Relaxed surfaces of Ca6Sn2NCu (Fm-3m)

Miller indices refer to the conventional cell with roughly a = 10.3 Å. A slab's termination, or an adsorbate's site, needn't be the most stable one. Unless it was free, the lattice is the bulk crystal's, which may come from another functional.

A (111) slab (36 Ca, 6 Cu, 6 N and 12 Sn atoms), relaxed in r2SCAN with the first 38 atoms held:
60
Lattice="7.2102 0 0 0 12.4884 0 0 0 32.6812" pbc="T T F"
Ca 1.672 0.965 11.819
Ca 5.538 0.965 11.819
Ca 3.605 4.313 11.819
Ca 1.933 7.21 11.819
Ca 5.277 7.21 11.819
Ca 0 10.557 11.819
Sn 0 4.163 11.925
Sn 3.605 10.407 11.925
Cu 3.605 2.081 13.397
Cu 0 8.326 13.397
Sn 0 0 14.869
Sn 3.605 6.244 14.869
Ca 1.672 3.197 14.975
Ca 5.538 3.197 14.975
Ca 0 6.094 14.975
Ca 1.933 9.441 14.975
Ca 5.277 9.441 14.975
Ca 3.605 12.338 14.975
N 0 4.163 16.341
N 3.605 10.407 16.341
Ca 0 2.232 17.706
Ca 1.672 5.128 17.706
Ca 5.538 5.128 17.706
Ca 3.605 8.476 17.706
Ca 1.933 11.372 17.706
Ca 5.277 11.372 17.706
Sn 3.605 2.081 17.812
Sn 0 8.326 17.812
Cu 0 0 19.284
Cu 3.605 6.244 19.284
Sn 0 4.163 20.756
Sn 3.605 10.407 20.756
Ca 1.933 1.116 20.862
Ca 5.277 1.116 20.862
Ca 3.605 4.012 20.862
Ca 1.672 7.36 20.862
Ca 5.538 7.36 20.862
Ca 0 10.257 20.862
Cu 0 4.153 7.124
Ca 1.804 5.186 9.145
Ca 5.407 5.186 9.145
Ca 0 2.095 9.153
Ca 3.605 8.259 9.195
Sn 0 8.395 9.247
Ca 1.757 11.493 9.208
Ca 5.453 11.493 9.208
Sn 3.605 2.013 9.301
N 3.605 6.248 10.339
N 0 12.485 10.358
N 3.605 2.077 22.342
N 0 8.329 22.323
Sn 3.605 6.312 23.38
Sn 0 12.419 23.434
Ca 3.605 0.067 23.487
Ca 1.804 3.14 23.536
Ca 5.407 3.14 23.536
Ca 0 6.231 23.528
Ca 1.757 9.321 23.473
Ca 5.453 9.321 23.473
Cu 0 4.173 25.558

A (111) slab (18 Ca, 3 Cu, 3 N and 6 Sn atoms), relaxed in r2SCAN with the first 15 atoms held:
30
Lattice="7.2102 0 0 -3.6051 6.2442 0 0 0 31.2094" pbc="T T F"
Ca 1.672 0.965 11.819
Ca 5.538 0.965 11.819
Ca 3.605 4.313 11.819
Sn 0 4.163 11.925
Cu 3.605 2.081 13.397
Sn 0 0 14.869
Ca -1.672 3.197 14.975
Ca 1.672 3.197 14.975
Ca 0 6.094 14.975
N 0 4.163 16.341
Ca 0 2.232 17.706
Ca -1.672 5.128 17.706
Ca 1.672 5.128 17.706
Sn 3.605 2.081 17.812
Cu 0 0 19.284
Cu 0 4.163 7.15
Ca 0 2.078 9.167
Ca -1.805 5.205 9.167
Ca 1.805 5.205 9.167
Sn 3.605 2.081 9.389
N 0 0 10.369
Ca 1.937 1.119 20.844
Ca 5.273 1.119 20.844
Ca 3.605 4.007 20.844
Sn 0 4.163 20.885
N 3.605 2.081 22.349
Sn 0 0 23.527
Ca 3.605 0.055 23.512
Ca 1.85 3.095 23.512
Ca 5.36 3.095 23.512

A (311) slab (48 Ca, 8 Cu, 8 N and 16 Sn atoms), relaxed in r2SCAN with the first 22 atoms held:
80
Lattice="12.4884 0 0 4.1628 13.8064 0 0 0 27.3177" pbc="T T F"
N 0 0 12.122
N 2.081 6.903 12.122
Ca 1.931 1.164 12.835
Ca 3.047 4.866 12.835
Ca 4.012 8.068 12.835
Ca 5.128 11.769 12.835
Sn 8.326 1.255 12.89
Sn 10.407 8.158 12.89
Ca 9.291 4.729 13.057
Ca 11.372 11.633 13.057
Cu 4.163 2.51 13.659
Cu 6.244 9.413 13.659
Ca 11.523 0.291 14.261
Ca 13.604 7.194 14.261
Sn 12.488 3.765 14.427
Sn 14.57 10.669 14.427
Ca 5.279 0.155 14.483
Ca 6.395 3.856 14.483
Ca 7.36 7.058 14.483
Ca 8.476 10.759 14.483
N 8.326 5.021 15.196
N 10.407 11.924 15.196
Cu 3.848 6.463 7.282
Ca 14.685 9.298 7.759
Ca 12.785 4.06 8.03
Sn 10.535 1.645 8.636
Sn 12.432 7.353 8.622
Ca 4.221 0.734 8.724
Ca 5.046 3.953 8.789
Ca 6.109 7.712 8.821
Ca 7.123 10.831 8.77
N 6.106 1.91 9.247
N 8.157 8.833 9.23
Ca 7.605 0.089 9.258
Ca 10.318 9.862 9.488
Cu 12.989 11.1 9.583
Ca 9.38 6.79 9.687
Cu 10.592 4.054 9.752
Ca 2.851 6.508 9.945
Ca 4.88 13.77 9.861
Ca 8.025 3.128 10.034
Sn 4.177 10.127 10.039
Sn 2.311 3.02 10.18
Ca 5.436 1.824 11.411
Sn 6.279 5.668 11.398
Ca 7.666 9.049 11.424
Ca 13.534 8.963 11.428
Sn 8.309 12.487 11.352
Ca 14.636 12.676 11.424
Ca 12.481 5.732 11.493
Ca 11.497 2.192 11.647
Ca 11.398 9.732 15.67
Ca 10.414 6.192 15.825
Ca 2.741 2.875 15.894
Ca 9.361 2.961 15.89
Sn 4.128 6.255 15.92
Ca 4.971 10.099 15.907
Ca 12.422 13.054 15.894
Sn 6.261 13.243 15.966
Sn 8.096 8.904 17.138
Sn 6.23 1.797 17.279
Ca 14.87 8.795 17.284
Ca 7.556 5.415 17.373
Ca 9.69 11.961 17.457
Ca 13.515 5.134 17.631
Cu 12.303 7.87 17.566
Cu 9.906 0.824 17.735
Ca 12.578 2.062 17.83
N 2.25 3.091 18.087
N 4.301 10.014 18.071
Ca 15.29 11.835 18.059
Ca 3.284 1.093 18.547
Ca 4.298 4.211 18.496
Ca 5.361 7.971 18.529
Ca 6.186 11.19 18.594
Sn 10.463 4.571 18.696
Sn 12.361 10.278 18.681
Ca 10.11 7.864 19.288
Ca 8.21 2.626 19.559
Cu 6.559 5.461 20.035

A (210) slab (30 Ca, 5 Cu, 5 N and 10 Sn atoms), relaxed in r2SCAN with the first 14 atoms held:
50
Lattice="10.1967 0 0 -5.0984 11.4003 0 0 0 26.4203" pbc="T T F"
Ca 0 2.115 11.988
Sn -2.549 7.98 12.07
Sn 2.549 7.98 12.07
Ca 5.098 2.445 12.153
Ca 5.098 10.343 13.045
Cu 0 4.56 13.21
Ca 2.733 4.56 13.21
N 5.098 4.56 13.21
Ca 7.463 4.56 13.21
Ca 0 10.178 13.375
Ca 5.098 6.675 14.268
Sn 2.549 1.14 14.35
Sn 7.648 1.14 14.35
Ca 0 7.005 14.433
Ca 0.156 4.532 8.06
Ca 2.11 7.424 8.198
Sn 1.934 10.673 8.195
Cu 4.997 6.6 8.267
Ca 5.58 2.262 8.402
N 0.016 6.667 8.808
Ca 9.64 1.046 8.87
Ca -2.309 6.587 9.068
Sn 2.592 3.324 9.868
Ca -0.036 8.82 9.99
Ca 4.79 9.166 9.968
Cu 5.269 0.093 10.104
Sn 7.899 3.556 10.081
Ca 0.427 5.795 10.877
N 5.061 11.356 10.91
Ca 2.419 0.086 11.006
Ca 4.967 5.586 10.987
Ca 7.719 0.007 11.281
Ca 2.478 9.113 15.139
Ca 5.23 3.534 15.433
Ca -2.419 9.034 15.414
Ca -0.427 3.325 15.543
N 0.038 9.164 15.511
Sn 2.297 5.564 16.34
Cu 4.927 9.027 16.316
Ca 0.036 0.3 16.43
Ca 0.308 11.355 16.452
Sn -2.592 5.796 16.552
Ca 2.309 2.533 17.352
N -0.016 2.453 17.612
Ca 0.556 8.075 17.55
Ca 4.617 6.858 18.018
Ca 8.086 1.696 18.222
Cu 5.2 2.52 18.153
Sn 3.165 9.848 18.226
Ca -0.156 4.589 18.36

A (100) slab (18 Ca, 3 Cu, 3 N and 6 Sn atoms), relaxed in r2SCAN with the first 10 atoms held:
30
Lattice="7.2102 0 0 0 7.2102 0 0 0 27.9502" pbc="T T F"
Ca 3.605 3.605 12.608
Sn 3.605 0 12.793
Sn 0 3.605 12.793
Ca 0 0 12.977
N 0 0 15.342
Ca 1.672 1.672 15.342
Ca 5.538 1.672 15.342
Cu 3.605 3.605 15.342
Ca 1.672 5.538 15.342
Ca 5.538 5.538 15.342
Ca 0 0 7.312
Ca 3.605 3.605 7.834
Sn 3.605 0 8.118
Sn 0 3.605 8.118
Cu 0 0 10.008
Ca 1.932 1.932 10.279
Ca 5.278 1.932 10.279
N 3.605 3.605 10.284
Ca 1.932 5.278 10.279
Ca 5.278 5.278 10.279
Ca 0 0 17.8
Sn 3.605 0 17.958
Sn 0 3.605 17.958
Ca 3.605 3.605 17.961
N 3.605 3.605 20.222
Ca 1.951 1.951 20.267
Ca 5.259 1.951 20.267
Ca 1.951 5.259 20.267
Ca 5.259 5.259 20.267
Cu 0 0 21.128

A (110) slab (18 Ca, 3 Cu, 3 N and 6 Sn atoms), relaxed in r2SCAN with the first 14 atoms held:
30
Lattice="7.2102 0 0 0 10.1967 0 0 0 25.8352" pbc="T T F"
Ca 1.933 5.098 11.115
Ca 5.277 5.098 11.115
Ca 1.672 0 11.376
Ca 5.538 0 11.376
N 0 0 13.048
Ca 0 2.365 13.048
Sn 3.605 2.549 13.048
Cu 0 5.098 13.048
Sn 3.605 7.648 13.048
Ca 0 7.832 13.048
Ca 1.672 0 14.72
Ca 5.538 0 14.72
Ca 1.933 5.098 14.981
Ca 5.277 5.098 14.981
Ca 1.785 5.098 7.888
Ca 5.399 5.098 7.882
Ca 0.381 0 7.959
Cu 3.376 0 8.741
N 3.595 5.098 9.321
Sn 7.186 2.723 9.472
Sn 7.186 7.474 9.472
Ca 3.598 2.663 9.638
Ca 3.598 7.534 9.638
Sn 0.05 2.638 16.268
Sn 0.05 7.559 16.268
Ca 3.779 2.835 16.718
N 3.36 5.098 16.69
Ca 3.779 7.362 16.718
Cu 3.414 0 17.032
Ca 1.34 5.098 17.926
